Relaxed structures: GaAs0.0625Sb0.9375/In0.5625Al0.4375As on In0.5Ga0.5As(110)

Each layer is strained to the substrate's lattice, and an alloy is one quasirandom cell.

Bulk GaAs0.0625Sb0.9375, strained in its (110) plane (GaAs0.0625Sb0.9375), relaxed in r2SCAN+rVV10:
{"group": "Pmm2", "cell": {"a": 8.3, "b": 8.799, "c": 11.738}, "sites": [["As", "1b", 0, 0.5, 0.8769], ["Ga", "2e", 0.2483, 0, 0.2452], ["Ga", "2e", 0.2489, 0, 0.7475], ["Ga", "2f", 0.2383, 0.5, 0.7546], ["Ga", "2f", 0.2502, 0.5, 0.2474], ["Ga", "2g", 0, 0.2498, 0.4975], ["Ga", "2g", 0, 0.2615, 0.991], ["Ga", "2h", 0.5, 0.2503, 0.9974], ["Ga", "2h", 0.5, 0.2515, 0.4999], ["Sb", "1a", 0, 0, 0.3772], ["Sb", "1a", 0, 0, 0.8786], ["Sb", "1b", 0, 0.5, 0.3775], ["Sb", "1c", 0.5, 0, 0.3771], ["Sb", "1c", 0.5, 0, 0.8772], ["Sb", "1d", 0.5, 0.5, 0.3778], ["Sb", "1d", 0.5, 0.5, 0.877], ["Sb", "4i", 0.2478, 0.252, 0.1251], ["Sb", "4i", 0.2479, 0.2519, 0.6297]]}

A superlattice of the two layers (14 Al, 34 As, 32 Ga, 18 In and 30 Sb atoms), relaxed in r2SCAN:
128
Lattice="8.3 0 0 0 11.738 0 0 0 34.3154" pbc="T T T"
Ga 4.167 0.147 1.025
Ga 4.167 5.926 1.025
Ga 8.279 5.964 1.025
Sb 2.059 4.406 1.062
Sb 6.237 4.366 1.059
Sb 6.238 10.335 1.062
Ga 8.276 0.232 1.156
Sb 2.057 10.41 1.177
Sb 4.153 1.545 3.244
Sb 4.153 7.386 3.218
Sb 8.297 7.385 3.235
As 8.293 1.54 3.275
Ga 1.975 2.986 3.273
Ga 6.321 2.984 3.293
Ga 2.075 8.92 3.312
Ga 6.225 8.929 3.265
Ga 4.148 0.117 5.434
Ga 0 0.191 5.362
Ga 0.002 6.001 5.449
Ga 4.148 5.968 5.426
Sb 2.056 4.442 5.457
Sb 6.244 4.451 5.467
Sb 2.056 10.352 5.488
Sb 6.242 10.353 5.453
Sb 4.151 1.533 7.638
Sb -0.001 1.518 7.657
Ga 2.068 3.054 7.67
Ga 6.232 3.056 7.679
Sb -0.001 7.403 7.653
Sb 4.149 7.395 7.659
Ga 2.063 8.947 7.702
Ga 6.235 8.947 7.672
Ga 4.152 0.128 9.84
Ga 8.298 5.984 9.841
Sb 2.058 4.434 9.89
Sb 6.242 4.43 9.907
Ga 4.152 5.958 9.881
Sb 2.06 10.365 9.907
Sb 6.24 10.36 9.888
Ga 8.298 0.195 9.95
Sb 4.149 1.531 12.04
As 8.298 1.532 12.041
Sb 0 7.405 12.03
Ga 1.978 2.967 12.078
Ga 6.319 2.97 12.106
Sb 4.151 7.397 12.07
Ga 2.078 8.929 12.091
Ga 6.223 8.931 12.081
Ga 0.001 0.2 14.125
Ga 4.147 0.111 14.223
Ga 0 5.991 14.213
Ga 4.15 5.952 14.248
Sb 2.055 4.436 14.263
Sb 6.245 4.436 14.302
Sb 2.056 10.345 14.292
Sb 6.243 10.353 14.28
Sb 4.151 1.546 16.402
Sb 0.001 1.564 16.381
Sb 8.299 7.381 16.409
Ga 2.086 3.086 16.516
Sb 4.158 7.304 16.515
Ga 2.093 8.895 16.505
Ga 6.213 8.896 16.484
Ga 6.216 3.082 16.566
As 2.173 4.354 18.601
As 6.214 10.116 18.591
As 2.086 10.159 18.583
In 8.28 11.677 18.639
As 6.118 4.266 18.724
Al 4.169 5.751 18.718
In 8.272 5.761 18.669
In 4.169 11.694 18.668
As 8.202 1.493 20.745
In 2.143 8.695 20.742
In 2.132 2.869 20.777
Al 6.179 2.861 20.776
As 4.152 7.025 20.823
As 0.005 7.239 20.802
In 6.166 8.693 20.791
As 4.264 1.348 20.88
As 2.18 10.302 22.817
As 6.125 4.211 22.854
Al 4.185 5.717 22.916
In 8.264 5.724 22.903
Al 4.181 11.702 22.904
In 8.261 11.711 22.884
As 2.172 4.327 22.967
As 6.11 10.187 22.968
As 4.15 1.463 24.859
Al 2.12 2.874 24.929
Al 6.182 2.866 24.923
As 8.198 7.331 24.945
In 2.134 8.695 24.89
Al 6.178 8.693 24.924
As 0.001 1.597 24.95
As 4.268 7.133 24.952
As 2.18 4.308 26.917
As 6.21 10.092 26.922
As 6.112 4.196 27.015
Al 4.182 5.72 26.998
In 8.264 5.728 27.014
As 2.077 10.2 27.014
In 4.179 11.708 27.018
In 8.259 11.713 27.019
In 2.127 2.879 29.127
Al 6.18 2.869 29.111
As 4.154 7.006 29.115
In 2.138 8.682 29.123
In 6.171 8.681 29.126
As 4.266 1.358 29.24
As 8.196 1.493 29.157
As 0.005 7.204 29.166
As 6.122 4.22 31.174
Al 4.182 5.73 31.235
As 2.18 10.305 31.175
As 2.175 4.328 31.319
In 8.264 5.723 31.299
As 6.113 10.184 31.291
Al 4.181 11.697 31.265
In 8.264 11.695 31.29
As 4.152 1.439 33.25
Al 2.108 2.837 33.246
Al 6.194 2.836 33.203
As 4.251 7.211 33.233
As 8.204 7.349 33.338
In 2.114 8.746 33.266
Al 6.19 8.723 33.253
As 8.299 1.556 33.384
